Relaxed structures from a DFT study of a free-standing 0.62 nm diameter [001] nanowire of RhSi (Pnma); 14 atoms per repeat

They can include metastable forms, forms that only their symmetry keeps from distorting, and reference structures, such as a clean host or a free molecule. Many lattices were held, and may come from another functional.

A wire (7 Rh and 7 Si atoms), relaxed in PBEsol:
14
Lattice="6.3818 0 0 0 16.7 0 0 -8.35 14.4626" pbc="T F F"
Si 3.443 3.732 4.617
Rh 4.922 2.298 5.54
Rh 1.35 3.656 5.606
Rh 5.074 5.037 5.802
Si 2.843 2.142 6.563
Si 2.847 5.204 6.647
Si 6.161 6.624 7.081
Si 6.002 3.443 7.312
Rh 1.794 6.644 8.057
Rh 4.354 2.135 8.284
Rh 1.976 3.7 8.282
Rh 4.599 5.084 8.468
Si 0.415 5.204 9.125
Si 3.62 3.546 9.857

A wire (7 Rh and 7 Si atoms), relaxed in r2SCAN:
14
Lattice="6.3818 0 0 0 16.7 0 0 -8.35 14.4626" pbc="T F F"
Si 3.46 3.73 4.626
Rh 4.949 2.291 5.516
Rh 1.381 3.599 5.614
Rh 5.054 5.075 5.816
Si 2.882 2.104 6.558
Si 2.822 5.21 6.648
Si 6.058 6.699 7.14
Si 5.983 3.446 7.3
Rh 1.749 6.709 7.995
Rh 4.377 2.096 8.296
Rh 1.999 3.698 8.295
Rh 4.614 5.064 8.493
Si 0.44 5.227 9.074
Si 3.63 3.503 9.867
